Relaxed surfaces of ZrCaN2 (I41/amd)

Miller indices refer to the conventional cell with roughly a = 4.6 Å, c = 9.6 Å. A slab's termination, or an adsorbate's site, needn't be the most stable one. Unless it was free, the lattice is the bulk crystal's, which may come from another functional.

A (100) slab (10 Ca, 20 N and 10 Zr atoms), relaxed in r2SCAN with the first 8 atoms held:
40
Lattice="4.6907 0 0 0 9.5673 0 0 0 24.4014" pbc="T T F"
Zr 0 0 12.201
N 2.345 0.188 12.201
N 0 2.203 12.201
Zr 2.345 2.392 12.201
N 2.345 4.595 12.201
Ca 0 4.784 12.201
Ca 2.345 7.175 12.201
N 0 7.364 12.201
Ca 0 4.722 7.358
Ca 2.345 7.237 7.358
N 2.345 0.172 7.531
N 0 2.22 7.531
Zr 0 0.04 7.725
Zr 2.345 2.352 7.725
N 2.345 4.533 7.658
N 0 7.426 7.658
N 2.345 2.506 9.834
Zr 2.345 4.839 9.77
N 0 4.973 9.798
N 2.345 6.986 9.798
Zr 0 7.12 9.77
N 0 9.453 9.834
Ca 0 2.457 9.891
Ca 2.345 9.502 9.891
Ca 0 2.457 14.51
Ca 2.345 9.502 14.51
N 2.345 2.506 14.568
Zr 2.345 4.839 14.632
N 0 4.973 14.603
N 2.345 6.986 14.603
Zr 0 7.12 14.632
N 0 9.453 14.568
Zr 0 0.04 16.677
Zr 2.345 2.352 16.677
N 2.345 4.533 16.744
N 0 7.426 16.744
N 2.345 0.172 16.871
N 0 2.22 16.871
Ca 0 4.722 17.043
Ca 2.345 7.237 17.043

A (101) slab (6 Ca, 12 N and 6 Zr atoms), relaxed in r2SCAN with the first 8 atoms held:
24
Lattice="4.6907 0 0 -2.3454 5.3276 0 0 0 26.6023" pbc="T T F"
Ca 2.345 4.378 11.722
N 0 4.547 11.805
Zr 2.345 1.198 12.775
N 0 1.367 12.858
N 2.345 3.176 13.745
Zr 0 3.345 13.828
N 0 5.324 14.798
Ca 0 0.165 14.881
Ca 0 1.306 7.407
N 2.345 1.325 7.744
N 0 3.353 8.619
Zr 2.345 3.134 8.778
Zr 2.345 0.017 9.394
N 2.345 5.248 9.391
N 2.345 2.121 10.585
Ca 0 2.175 10.684
Ca 2.345 2.368 15.919
N 0 2.422 16.017
Zr 0 4.526 17.208
N 2.345 4.622 17.212
Zr 0 1.409 17.824
N 2.345 1.19 17.983
N 0 3.218 18.858
Ca 2.345 3.237 19.195
